Relaxed structures from a DFT study of an O vacancy holding one H in amorphous In-Ga oxide (In:Ga = 1:2)

They can include metastable forms and reference structures, such as a clean host or a free molecule. Learned potentials proposed many of the starting structures, and made any amorphous part.

A periodic cell (Ga48HIn24O107, charge +1), relaxed in r2SCAN:
180
Lattice="13.0232 0 0 0 13.0232 0 0 0 13.0232" pbc="T T T"
O 1.635 4.622 0.008
O 0.448 7.09 0.208
Ga 11.421 10.595 0.442
Ga 9.239 8.173 0.487
O 9.69 9.988 0.484
O 0.532 2.218 0.638
O 9.315 3.41 0.582
O 8.429 6.418 0.645
O 2.996 1.23 0.679
O 11.989 4.359 0.724
Ga 2.664 12.435 0.76
Ga 7.478 3.492 0.965
O 9.084 12.523 1.015
In 3.554 4.78 1.212
In 2.2 8.146 1.2
O 11.113 1.32 1.287
O 6.794 1.777 1.256
Ga 0.428 5.572 1.271
O 0.923 12.547 1.443
Ga 8.216 10.909 1.577
In 5.926 7.54 1.677
O 6.94 9.477 1.672
Ga 11.918 2.926 2.041
In 5.217 10.561 2.043
O 6.646 12.161 1.962
Ga 1.727 1.828 2.097
O 5.21 5.59 2.071
O 2.146 6.177 2.135
O 4.178 8.653 2.133
O 3.694 11.88 2.141
O 11.637 11.024 2.191
O 9.441 8.294 2.435
O 2.72 3.467 2.675
O 7.677 4.069 2.737
O 1.744 9.428 2.68
In 10.15 12.954 2.735
Ga 6.807 0.769 2.906
O 12.841 5.181 3.026
In 0.569 11.149 3.029
O 0.216 2.267 3.138
O 9.98 5.639 3.142
O 6.952 6.892 3.398
O 9.019 11.059 3.389
O 2.683 1.015 3.474
O 10.731 2.922 3.527
Ga 6.242 5.02 3.507
Ga 8.778 7.012 3.515
In 10.671 9.568 3.515
O 8.474 0.949 3.711
Ga 9.269 3.988 3.728
Ga 3.93 2.316 3.795
O 5.26 0.893 3.923
Ga 3.299 9.079 3.949
In 1.684 5.018 3.987
Ga 11.565 6.109 3.993
O 11.93 7.88 3.955
Ga 3.51 12.403 3.955
O 5.187 3.605 4.075
O 4.477 10.591 4.195
O 11.409 13.011 4.407
O 1.849 11.724 4.48
O 12.424 10.292 4.615
In 12.259 1.964 4.946
O 4.413 7.859 4.952
Ga 0.195 8.547 5.2
O 2.009 8.893 5.29
O 3.106 5.192 5.431
O 8.702 7.195 5.363
O 8.785 4.273 5.46
O 6.279 5.334 5.462
O 0.843 6.587 5.454
In 6.427 7.479 5.522
In 8.216 11.028 5.462
O 0.546 3.838 5.603
O 10.083 9.905 5.614
In 9.007 1.256 5.721
O 3.594 2.453 5.729
Ga 11.384 11.581 5.668
O 6.505 12.238 5.713
Ga 4.637 4.295 5.779
O 11.194 5.632 5.798
O 6.741 9.567 5.856
Ga 5.18 10.917 5.917
O 3.849 12.479 5.972
O 0.831 1.282 6.136
In 5.415 1.04 6.201
O 7.259 2.106 6.312
In 2.922 7.174 6.296
O 10.758 2.1 6.449
Ga 1.876 2.738 6.43
O 9.656 12.371 6.441
In 1.711 12.467 6.393
Ga 12.895 5.364 6.472
Ga 9.423 5.922 6.547
Ga 7.263 3.964 6.633
O 12.797 11.664 6.841
O 12.376 8.45 6.936
Ga 10.567 8.863 7.082
O 5.443 3.658 7.329
O 4.889 10.081 7.638
O 4.168 6.142 7.67
O 6.605 7.569 7.673
O 8.421 4.91 7.846
O 7.731 11.045 7.848
O 9.785 7.398 7.883
Ga 6.71 9.428 7.913
O 2.285 8.359 8.022
O 2.143 3.301 8.128
Ga 11.039 1.851 8.235
O 0.196 5.673 8.22
O 5.399 0.458 8.263
O 10.458 10.303 8.251
Ga 9.47 11.963 8.442
In 0.391 7.76 8.594
Ga 12.703 12.124 8.597
O 1.35 12.938 8.58
O 11.138 0.067 8.742
In 3.898 4.34 8.78
Ga 3.598 9.359 8.806
Ga 6.675 12.24 8.799
O 8.209 0.302 8.932
O 12.32 3.03 8.886
Ga 5.454 6.765 8.854
Ga 0.853 4.155 9.272
O 9.775 2.6 9.418
Ga 8.541 4.616 9.692
O 7.377 9.189 9.657
O 12.778 10.631 9.71
O 4.625 8.143 9.826
Ga 5.03 1.121 9.909
In 8.978 7.888 9.865
O 2.323 5.092 10.001
Ga 11.005 10.232 10.04
O 7.32 3.32 10.106
O 5.308 5.394 10.067
O 2.969 10.498 10.084
Ga 1.746 0.657 10.188
Ga 8.194 1.661 10.204
O 4.496 2.846 10.223
O 5.845 11.409 10.212
Ga 11.251 3.543 10.365
O 7.847 6.234 10.359
O 9.602 11.35 10.392
O 0.492 7.777 10.632
O 10.875 8.5 10.559
O 3.538 0.354 10.745
O 1.457 2.382 10.905
O 12.836 4.606 10.917
O 10.015 4.809 10.896
O 6.479 1.071 11.042
Ga 5.805 3.979 11.181
Ga 6.984 9.98 11.306
In 1.188 10.606 11.276
Ga 4.253 11.307 11.286
O 0.798 12.69 11.394
In 1.652 6.226 11.515
Ga 4.585 8.136 11.676
O 8.994 0.967 11.799
O 11.606 2.325 11.793
In 3.244 2.347 11.984
Ga 12.18 7.973 11.961
O 8.063 8.394 11.983
Ga 7.331 6.442 12.144
O 5.243 9.801 12.103
Ga 9.381 12.12 12.099
Ga 0.285 3.389 12.253
O 2.956 7.675 12.351
O 7.649 11.362 12.373
O 11.259 12.072 12.39
O 7.004 4.509 12.525
O 4.465 3.813 12.649
O 12.749 9.674 12.577
O 2.806 11.067 12.585
H 4.931 12.398 12.649
O 5.67 7.036 12.663
In 6.601 0.124 12.917
Ga 10.104 1.945 12.862
In 12.701 0.431 12.965
In 10.149 5.266 13.019
O 10.813 7.246 12.956

A periodic cell (Ga48HIn24O107, charge +1), relaxed in HSE06:
180
Lattice="13.0232 0 0 0 13.0232 0 0 0 13.0232" pbc="T T T"
O 1.624 4.623 0.013
O 0.461 7.096 0.213
Ga 11.423 10.584 0.442
Ga 9.263 8.16 0.478
O 9.694 9.976 0.486
O 0.522 2.21 0.647
O 9.32 3.413 0.551
O 8.47 6.403 0.62
O 2.976 1.229 0.681
O 11.983 4.361 0.742
Ga 2.673 12.433 0.775
Ga 7.495 3.486 0.959
O 9.094 12.496 1.029
O 6.816 1.766 1.244
In 3.554 4.767 1.217
In 2.212 8.118 1.209
O 11.104 1.317 1.295
Ga 0.424 5.573 1.266
O 0.923 12.493 1.43
Ga 8.223 10.896 1.59
In 5.909 7.551 1.681
O 6.927 9.486 1.682
Ga 11.908 2.92 2.038
O 6.654 12.162 1.968
Ga 1.732 1.857 2.103
O 5.195 5.604 2.068
O 2.154 6.164 2.131
O 4.183 8.665 2.143
In 5.231 10.573 2.101
O 11.652 10.97 2.194
O 3.703 11.876 2.153
O 9.446 8.293 2.436
O 2.719 3.472 2.68
O 7.677 4.071 2.731
O 1.758 9.416 2.666
In 10.133 12.951 2.743
Ga 6.814 0.772 2.898
O 12.851 5.218 3.031
In 0.571 11.112 3.026
O 0.208 2.271 3.137
O 9.972 5.65 3.167
O 6.946 6.899 3.383
O 9.019 11.049 3.403
O 2.698 1.022 3.461
O 10.729 2.937 3.526
Ga 6.239 5.027 3.492
Ga 8.768 7.02 3.515
In 10.669 9.563 3.524
O 8.475 0.944 3.72
Ga 9.266 3.999 3.734
Ga 3.939 2.317 3.807
O 5.282 0.914 3.93
Ga 3.296 9.072 3.949
In 1.68 5.03 3.986
Ga 11.56 6.115 4
O 11.915 7.884 3.986
Ga 3.483 12.401 3.96
O 5.174 3.624 4.064
O 4.461 10.589 4.21
O 11.393 13.009 4.4
O 1.824 11.741 4.475
O 12.42 10.29 4.623
In 12.254 1.955 4.936
O 4.412 7.869 4.967
Ga 0.185 8.547 5.22
O 2 8.876 5.275
O 3.109 5.205 5.408
O 6.275 5.345 5.446
O 8.678 7.191 5.361
O 8.776 4.277 5.462
O 0.84 6.587 5.471
In 6.423 7.482 5.523
In 8.214 11.019 5.474
O 0.552 3.844 5.596
O 10.085 9.909 5.622
In 8.997 1.25 5.725
O 3.598 2.461 5.73
Ga 11.379 11.582 5.663
O 6.499 12.223 5.716
Ga 4.637 4.308 5.769
O 11.187 5.636 5.803
O 6.739 9.567 5.863
Ga 5.175 10.913 5.925
O 3.834 12.486 5.961
O 0.835 1.298 6.119
In 5.426 1.023 6.19
O 7.255 2.105 6.31
In 2.918 7.172 6.286
O 10.754 2.082 6.436
Ga 1.879 2.75 6.425
O 9.639 12.37 6.434
In 1.698 12.487 6.383
Ga 12.888 5.357 6.464
Ga 9.412 5.929 6.546
Ga 7.259 3.967 6.63
O 12.795 11.687 6.831
O 12.378 8.453 6.96
Ga 10.571 8.873 7.094
O 5.443 3.69 7.32
O 4.878 10.083 7.641
O 4.13 6.133 7.674
O 6.568 7.577 7.671
O 8.423 4.906 7.846
O 9.764 7.417 7.878
Ga 6.697 9.431 7.923
O 7.724 11.043 7.859
O 2.28 8.355 8.008
O 2.142 3.313 8.123
Ga 11.037 1.856 8.224
O 0.184 5.661 8.21
O 5.414 0.467 8.256
O 10.464 10.318 8.251
Ga 9.474 11.969 8.448
In 0.409 7.727 8.586
Ga 12.701 12.131 8.589
O 1.342 12.954 8.578
O 11.138 0.072 8.718
In 3.894 4.336 8.787
Ga 5.417 6.766 8.841
Ga 3.582 9.356 8.803
Ga 6.679 12.245 8.803
O 8.213 0.297 8.941
O 12.324 3.019 8.883
Ga 0.85 4.164 9.266
O 9.783 2.59 9.417
Ga 8.551 4.614 9.693
O 7.377 9.19 9.663
O 12.778 10.658 9.718
O 4.599 8.135 9.825
Ga 5.042 1.121 9.905
In 8.974 7.893 9.868
O 2.318 5.101 9.997
Ga 11.014 10.235 10.036
O 7.341 3.321 10.133
O 5.318 5.391 10.052
O 2.952 10.492 10.08
Ga 1.746 0.667 10.186
Ga 8.203 1.656 10.213
O 4.514 2.847 10.223
O 5.836 11.426 10.21
Ga 11.264 3.523 10.364
O 7.881 6.23 10.378
O 9.628 11.363 10.399
O 10.864 8.508 10.549
O 0.475 7.72 10.616
O 3.54 0.369 10.733
O 1.486 2.381 10.923
O 12.845 4.58 10.914
O 10.035 4.794 10.884
O 6.487 1.066 11.04
Ga 5.808 3.986 11.18
Ga 6.991 9.972 11.319
In 1.181 10.652 11.28
Ga 4.25 11.292 11.264
O 0.787 12.715 11.394
In 1.658 6.215 11.524
Ga 4.585 8.127 11.675
O 9.008 0.961 11.804
O 11.617 2.322 11.799
Ga 12.188 7.973 11.942
In 3.271 2.317 11.985
O 8.072 8.395 11.988
O 5.24 9.796 12.072
Ga 9.389 12.119 12.107
Ga 0.308 3.37 12.246
Ga 7.343 6.439 12.152
O 2.969 7.647 12.365
O 7.654 11.368 12.363
O 11.263 12.079 12.424
O 6.979 4.514 12.541
O 12.742 9.681 12.539
O 4.442 3.814 12.643
O 2.814 11.102 12.561
O 5.694 7.06 12.669
H 4.925 12.422 12.673
In 6.592 0.111 12.912
Ga 10.117 1.942 12.859
O 10.832 7.237 12.936
In 12.71 0.42 12.992
In 10.171 5.259 12.987

A periodic cell (Ga48HIn24O107, net moment 1 μB), relaxed in r2SCAN:
180
Lattice="13.0232 0 0 0 13.0232 0 0 0 13.0232" pbc="T T T"
In 10.176 5.27 0.015
O 1.571 4.746 0.053
O 0.453 7.216 0.222
Ga 9.235 8.168 0.494
O 9.636 10.009 0.507
Ga 11.349 10.666 0.47
O 2.941 1.079 0.586
O 0.504 2.276 0.648
O 9.277 3.431 0.555
O 8.433 6.395 0.631
Ga 2.416 12.245 0.578
O 11.987 4.419 0.774
Ga 7.46 3.525 0.973
O 9.032 12.527 1.015
In 2.226 8.423 1.054
In 3.495 4.75 1.156
O 11.108 1.339 1.29
O 6.798 1.803 1.272
Ga 0.47 5.72 1.33
Ga 8.195 10.89 1.616
O 0.858 12.698 1.621
In 5.861 7.528 1.692
O 6.897 9.493 1.666
O 6.605 12.185 1.926
Ga 11.973 2.932 2.035
O 5.194 5.539 2.024
In 5.152 10.58 1.968
O 3.579 11.846 2.018
Ga 1.688 1.641 2.057
O 4.152 8.673 2.127
O 2.171 6.231 2.161
O 11.593 11.042 2.221
O 9.421 8.3 2.439
O 2.719 3.435 2.653
O 7.679 4.085 2.743
In 10.158 12.977 2.717
O 1.663 9.362 2.773
Ga 6.801 0.783 2.91
In 0.547 11.14 3.039
O 12.851 5.233 3.054
O 0.24 2.264 3.154
O 9.982 5.654 3.154
O 6.924 6.884 3.381
O 9.001 11.063 3.402
O 2.682 0.994 3.491
O 10.745 2.94 3.521
Ga 6.211 5.006 3.487
Ga 8.754 7.004 3.509
In 10.656 9.564 3.547
O 8.471 0.953 3.704
Ga 9.279 3.996 3.724
Ga 3.894 2.33 3.756
O 5.246 0.889 3.886
Ga 3.251 9.079 3.944
Ga 3.498 12.378 3.861
In 1.72 5.027 3.957
Ga 11.565 6.113 4.03
O 11.901 7.893 4.026
O 5.199 3.571 4.078
O 4.47 10.601 4.14
O 11.367 0.023 4.422
O 1.87 11.679 4.462
O 12.406 10.314 4.64
In 12.259 1.996 4.948
O 4.397 7.875 4.941
Ga 0.209 8.554 5.237
O 3.119 5.203 5.43
O 6.265 5.325 5.444
O 8.672 7.172 5.354
O 2.019 8.925 5.361
O 8.788 4.258 5.461
O 0.855 6.602 5.5
In 6.404 7.468 5.512
In 8.222 11.026 5.479
O 0.553 3.847 5.601
O 10.069 9.898 5.64
In 9.024 1.274 5.712
O 3.584 2.457 5.717
Ga 11.365 11.609 5.676
O 6.518 12.234 5.711
Ga 4.625 4.266 5.771
O 11.2 5.618 5.822
O 6.733 9.561 5.842
Ga 5.173 10.921 5.873
O 3.874 12.475 5.925
In 5.403 1.035 6.138
O 0.821 1.278 6.132
O 7.25 2.099 6.296
In 2.922 7.181 6.306
In 1.688 12.443 6.331
Ga 1.865 2.733 6.44
O 10.756 2.124 6.473
Ga 12.914 5.354 6.51
Ga 9.421 5.912 6.541
O 9.664 12.389 6.454
Ga 7.245 3.963 6.613
O 12.751 11.706 6.861
O 12.414 8.473 6.988
Ga 10.608 8.872 7.106
O 5.434 3.671 7.335
O 4.928 10.091 7.636
O 4.182 6.173 7.681
O 6.604 7.553 7.658
O 8.383 4.909 7.841
O 7.799 11.025 7.811
O 9.794 7.389 7.854
Ga 6.754 9.409 7.893
O 2.125 3.327 8.122
O 2.305 8.389 8.072
O 5.439 0.45 8.238
Ga 11.009 1.921 8.273
O 0.169 5.649 8.262
O 10.535 10.33 8.262
Ga 9.529 11.972 8.448
O 1.393 12.915 8.515
In 0.431 7.68 8.628
Ga 12.713 12.207 8.613
Ga 6.745 12.237 8.724
O 11.14 0.134 8.777
In 3.843 4.372 8.768
Ga 3.665 9.334 8.8
O 8.249 0.304 8.942
O 12.245 3.134 8.914
Ga 5.494 6.734 8.874
Ga 2.969 12.319 9.145
O 9.713 2.661 9.44
Ga 0.884 4.021 9.437
O 7.484 9.145 9.605
Ga 8.447 4.575 9.688
In 9.03 7.79 9.85
O 4.684 8.156 9.828
O 12.794 10.813 9.837
Ga 5.159 1.205 9.875
O 2.274 5.21 9.943
O 7.222 3.283 10.134
O 5.235 5.378 10.099
Ga 11.058 10.212 10.055
O 3.084 10.618 10.116
O 6.002 11.316 10.118
Ga 8.204 1.672 10.223
O 4.398 2.804 10.182
O 7.741 6.226 10.313
Ga 11.221 3.672 10.394
O 9.644 11.328 10.405
O 10.938 8.441 10.469
O 3.762 0.152 10.604
O 0.585 7.966 10.672
O 1.268 2.703 10.936
O 9.908 4.874 10.9
O 12.712 4.808 10.989
O 6.51 1.017 11.076
Ga 5.636 3.953 11.25
Ga 7.105 9.917 11.262
Ga 4.574 11.358 11.309
In 1.159 10.494 11.393
In 1.622 6.258 11.522
Ga 4.611 8.101 11.675
O 8.98 0.973 11.827
In 3.002 2.112 11.819
O 11.556 2.41 11.797
O 8.134 8.37 11.947
O 1.307 12.523 11.947
Ga 12.169 7.973 11.964
Ga 7.338 6.384 12.137
O 5.318 9.765 12.06
Ga 9.39 12.126 12.085
Ga 0.244 3.538 12.305
O 7.653 11.36 12.322
O 3.055 7.519 12.379
O 11.262 12.163 12.418
O 6.889 4.499 12.544
O 12.55 9.701 12.547
O 4.273 3.651 12.585
O 5.733 7.066 12.672
H 4.892 12.253 12.668
In 12.768 0.495 12.885
Ga 10.108 1.968 12.876
O 10.797 7.255 12.947
In 6.752 0.155 12.962
O 2.512 10.377 12.98

A periodic cell (Ga48HIn24O107, net moment 1 μB), relaxed in HSE06:
180
Lattice="13.0232 0 0 0 13.0232 0 0 0 13.0232" pbc="T T T"
O 1.566 4.755 0.053
O 0.469 7.236 0.234
O 9.282 3.437 0.532
Ga 9.257 8.156 0.483
O 9.638 9.997 0.509
Ga 11.349 10.649 0.468
O 2.929 1.091 0.591
O 8.471 6.384 0.606
Ga 2.414 12.26 0.602
O 0.494 2.279 0.669
O 11.987 4.425 0.784
Ga 7.476 3.526 0.967
In 2.226 8.454 1.031
O 9.041 12.503 1.029
In 3.491 4.737 1.171
O 11.093 1.345 1.309
O 6.824 1.797 1.256
Ga 0.476 5.733 1.331
Ga 8.203 10.876 1.627
O 0.857 12.687 1.644
In 5.837 7.539 1.694
O 6.882 9.507 1.679
O 6.607 12.196 1.919
Ga 11.965 2.938 2.042
O 5.181 5.554 2.02
In 5.162 10.597 2.012
O 3.589 11.848 2.028
Ga 1.694 1.666 2.073
O 4.148 8.691 2.121
O 2.176 6.203 2.169
O 11.607 10.993 2.218
O 9.425 8.299 2.439
O 2.716 3.423 2.656
O 7.678 4.087 2.739
In 10.144 12.972 2.725
O 1.674 9.369 2.756
Ga 6.812 0.792 2.899
In 0.541 11.119 3.047
O 12.851 5.261 3.057
O 0.231 2.269 3.161
O 9.971 5.666 3.182
O 6.917 6.894 3.364
O 9.001 11.052 3.413
O 2.699 0.994 3.486
O 10.745 2.961 3.527
Ga 6.207 5.017 3.474
Ga 8.743 7.015 3.51
In 10.655 9.558 3.553
O 8.475 0.947 3.712
Ga 9.274 4.009 3.733
Ga 3.904 2.328 3.769
O 5.277 0.921 3.893
Ga 3.244 9.07 3.936
Ga 3.471 12.368 3.87
In 1.71 5.027 3.955
Ga 11.559 6.115 4.04
O 11.887 7.893 4.049
O 5.18 3.598 4.066
O 4.455 10.596 4.149
O 11.361 0.015 4.409
O 1.848 11.684 4.468
O 12.397 10.307 4.643
In 12.254 1.984 4.944
O 4.393 7.879 4.945
Ga 0.195 8.546 5.253
O 2.006 8.902 5.338
O 3.114 5.21 5.41
O 6.26 5.337 5.429
O 8.648 7.169 5.353
O 8.777 4.266 5.466
O 0.847 6.598 5.516
In 6.396 7.472 5.51
In 8.22 11.012 5.492
O 0.557 3.847 5.6
O 10.07 9.898 5.646
In 9.01 1.265 5.718
O 3.59 2.464 5.719
Ga 11.357 11.607 5.668
O 6.517 12.219 5.718
Ga 4.622 4.281 5.761
O 11.193 5.62 5.831
O 6.727 9.559 5.846
Ga 5.169 10.918 5.875
O 3.869 12.481 5.904
In 5.414 1.018 6.125
O 0.826 1.29 6.12
O 7.246 2.101 6.292
In 2.914 7.177 6.29
In 1.677 12.458 6.324
Ga 1.869 2.741 6.439
O 9.651 12.385 6.443
O 10.751 2.099 6.462
Ga 12.908 5.342 6.509
Ga 9.409 5.919 6.543
Ga 7.24 3.969 6.613
O 12.746 11.717 6.842
O 12.412 8.467 7.005
Ga 10.612 8.879 7.115
O 5.434 3.704 7.326
O 4.916 10.089 7.632
O 4.132 6.163 7.683
O 6.562 7.56 7.655
O 8.386 4.903 7.846
O 9.775 7.406 7.85
O 7.799 11.017 7.814
Ga 6.738 9.412 7.9
O 2.132 3.323 8.124
O 2.299 8.391 8.057
O 5.463 0.468 8.232
Ga 11.014 1.911 8.263
O 0.173 5.628 8.256
O 10.546 10.339 8.264
Ga 9.539 11.973 8.451
O 1.403 12.882 8.494
In 0.449 7.644 8.614
Ga 12.717 12.195 8.596
Ga 6.756 12.245 8.716
O 11.151 0.125 8.753
In 3.841 4.362 8.774
Ga 3.645 9.344 8.798
O 8.261 0.298 8.945
O 12.258 3.104 8.917
Ga 5.441 6.74 8.853
Ga 2.998 12.323 9.114
O 9.728 2.637 9.438
Ga 0.89 4.008 9.449
O 7.477 9.141 9.608
Ga 8.457 4.572 9.694
In 9.022 7.798 9.847
O 4.651 8.153 9.823
O 12.8 10.821 9.837
Ga 5.173 1.205 9.874
O 2.278 5.194 9.956
O 5.253 5.374 10.076
Ga 11.068 10.211 10.055
O 3.077 10.63 10.114
O 6.01 11.324 10.101
Ga 8.217 1.663 10.228
O 4.417 2.804 10.193
O 7.245 3.279 10.16
O 7.787 6.219 10.341
Ga 11.235 3.634 10.396
O 9.673 11.339 10.411
O 10.916 8.45 10.467
O 3.771 0.157 10.589
O 0.553 7.883 10.65
O 9.929 4.838 10.893
O 1.288 2.7 10.954
O 12.717 4.772 10.986
O 6.522 1.004 11.074
Ga 5.637 3.964 11.253
Ga 7.11 9.916 11.268
Ga 4.586 11.367 11.281
In 1.148 10.57 11.401
In 1.636 6.252 11.528
Ga 4.614 8.107 11.67
O 8.989 0.967 11.837
In 3.015 2.113 11.827
O 11.565 2.394 11.812
Ga 12.177 7.97 11.944
O 8.137 8.376 11.951
O 5.317 9.772 12.029
O 1.297 12.561 11.977
Ga 7.345 6.389 12.146
Ga 9.4 12.125 12.09
Ga 0.254 3.53 12.313
O 7.662 11.368 12.31
O 3.054 7.535 12.372
O 12.537 9.71 12.496
O 11.266 12.169 12.454
O 4.261 3.662 12.586
O 6.872 4.508 12.558
O 5.748 7.092 12.675
H 4.893 12.257 12.658
In 12.761 0.495 12.937
Ga 10.112 1.967 12.881
O 10.817 7.246 12.93
In 6.757 0.147 12.957
In 10.196 5.263 13.002
O 2.478 10.397 12.983

A periodic cell (Ga48HIn24O107, charge -1), relaxed in r2SCAN:
180
Lattice="13.0232 0 0 0 13.0232 0 0 0 13.0232" pbc="T T T"
O 1.699 4.762 0.018
In 10.154 5.298 0.025
O 0.393 7.182 0.171
O 1.947 10.338 0.163
Ga 11.311 10.648 0.446
Ga 9.175 8.218 0.524
O 9.567 10.062 0.506
O 2.755 1.027 0.572
O 0.48 2.333 0.589
O 9.309 3.441 0.567
Ga 2.408 12.152 0.589
O 8.412 6.441 0.695
O 11.93 4.513 0.843
Ga 7.514 3.615 1.045
O 9.031 12.589 1.014
In 2.143 8.391 1.135
In 3.544 4.798 1.166
O 11.079 1.377 1.317
Ga 0.415 5.667 1.271
O 6.943 1.895 1.394
Ga 8.163 10.97 1.627
O 0.805 12.705 1.551
In 5.842 7.588 1.71
O 6.891 9.528 1.701
O 6.607 12.212 1.938
Ga 1.625 1.615 2.045
Ga 11.931 3 1.988
In 5.159 10.624 2.013
O 5.192 5.606 2.072
O 2.141 6.261 2.103
O 4.112 8.72 2.138
O 3.512 11.801 2.064
O 11.64 10.927 2.19
O 9.403 8.323 2.462
O 2.743 3.476 2.64
In 10.137 0.01 2.745
O 7.719 4.208 2.805
Ga 6.847 0.797 2.93
O 1.608 9.309 2.899
In 0.535 11.138 3.03
O 0.228 2.323 3.092
O 12.888 5.281 3.073
O 9.987 5.699 3.197
O 6.891 6.96 3.419
O 9.029 11.122 3.386
O 2.687 1.022 3.458
O 10.764 2.995 3.533
Ga 6.215 5.072 3.532
Ga 8.729 7.029 3.534
In 10.631 9.578 3.575
Ga 3.903 2.363 3.74
O 8.497 0.951 3.797
Ga 9.304 4.04 3.796
O 5.257 0.945 3.861
In 1.753 5.085 3.93
Ga 3.413 12.371 3.888
Ga 11.585 6.165 4.014
O 11.952 7.937 4.001
Ga 3.236 9.079 3.993
O 5.194 3.627 4.081
O 4.42 10.609 4.169
O 11.521 0.081 4.327
O 1.76 11.78 4.499
O 12.329 10.364 4.693
In 12.278 2.063 4.915
O 4.368 7.843 4.951
Ga 0.227 8.595 5.235
O 8.61 7.1 5.381
O 8.818 4.253 5.537
O 3.095 5.184 5.468
O 6.267 5.345 5.493
O 0.883 6.641 5.505
O 2.024 8.989 5.45
In 8.219 10.979 5.458
O 0.547 3.877 5.579
In 6.397 7.493 5.57
O 9.853 9.642 5.57
Ga 11.534 11.781 5.649
O 6.525 12.216 5.575
O 3.601 2.463 5.694
In 8.98 1.207 5.845
Ga 4.633 4.277 5.795
O 11.212 5.653 5.808
O 6.673 9.584 5.877
Ga 5.167 10.924 5.885
O 3.844 12.479 5.905
In 5.43 1.014 6.063
O 0.838 1.339 6.153
O 7.231 2.133 6.282
O 9.784 12.276 6.346
Ga 1.896 2.802 6.395
In 2.909 7.188 6.351
In 1.774 12.55 6.427
O 10.772 2.057 6.455
Ga 12.917 5.39 6.477
Ga 9.419 5.888 6.567
Ga 7.25 3.981 6.67
O 12.363 8.473 6.948
O 12.888 11.747 6.879
Ga 10.539 8.834 7.051
O 5.438 3.69 7.366
O 4.811 10.065 7.608
O 4.178 6.171 7.705
O 6.598 7.626 7.712
O 7.728 11.104 7.847
O 8.402 4.894 7.913
O 9.802 7.335 7.851
Ga 6.661 9.514 7.967
O 5.411 0.397 8.063
O 2.182 3.376 8.079
O 2.259 8.323 8.116
O 0.168 5.652 8.247
O 10.48 10.269 8.239
Ga 11.057 1.882 8.251
Ga 9.555 11.925 8.376
O 8.445 0.413 8.592
In 0.336 7.73 8.6
Ga 12.788 12.206 8.639
O 11.197 0.09 8.735
O 1.44 12.966 8.699
In 3.905 4.377 8.842
Ga 3.57 9.362 8.832
O 12.322 3.045 8.917
Ga 5.456 6.802 8.883
Ga 6.788 12.396 8.875
Ga 0.891 4.084 9.295
O 9.794 2.659 9.417
Ga 5.057 1.259 9.616
O 7.45 9.18 9.645
O 12.781 10.709 9.722
Ga 8.62 4.551 9.761
In 8.974 7.817 9.786
O 4.646 8.19 9.848
Ga 8.276 1.645 10.046
O 2.298 5.159 9.985
O 5.869 11.208 10.026
O 5.319 5.458 10.13
Ga 11.037 10.18 10.053
O 4.609 2.881 10.193
O 2.946 10.449 10.196
Ga 1.946 0.634 10.341
O 7.374 3.29 10.259
O 6.651 0.682 10.392
O 7.919 6.182 10.429
O 10.901 8.378 10.362
O 9.653 11.354 10.382
Ga 11.365 3.481 10.508
O 3.768 0.277 10.559
O 0.516 7.891 10.641
O 1.539 2.366 10.722
O 10.116 4.783 10.941
O 12.94 4.488 11.016
Ga 4.346 11.368 11.065
Ga 5.78 4.019 11.231
Ga 6.988 9.965 11.288
In 1.107 10.414 11.304
In 1.665 6.309 11.506
O 11.472 2.091 11.75
Ga 4.583 8.18 11.702
O 1.151 12.588 11.677
O 8.816 0.973 11.816
Ga 12.088 7.935 11.905
O 8.038 8.413 12
Ga 0.898 3.333 12.137
O 5.237 9.852 12.104
Ga 9.354 12.115 12.079
Ga 7.332 6.47 12.183
O 12.308 9.728 12.275
O 7.591 11.434 12.291
O 3 7.631 12.384
O 11.211 12.179 12.45
H 3.866 11.888 12.529
In 4.397 1.617 12.588
O 6.954 4.571 12.594
O 4.434 3.69 12.663
O 5.676 7.086 12.69
In 6.776 0.317 12.833
In 12.679 0.543 12.877
Ga 10.019 1.914 12.884
O 10.722 7.298 12.926
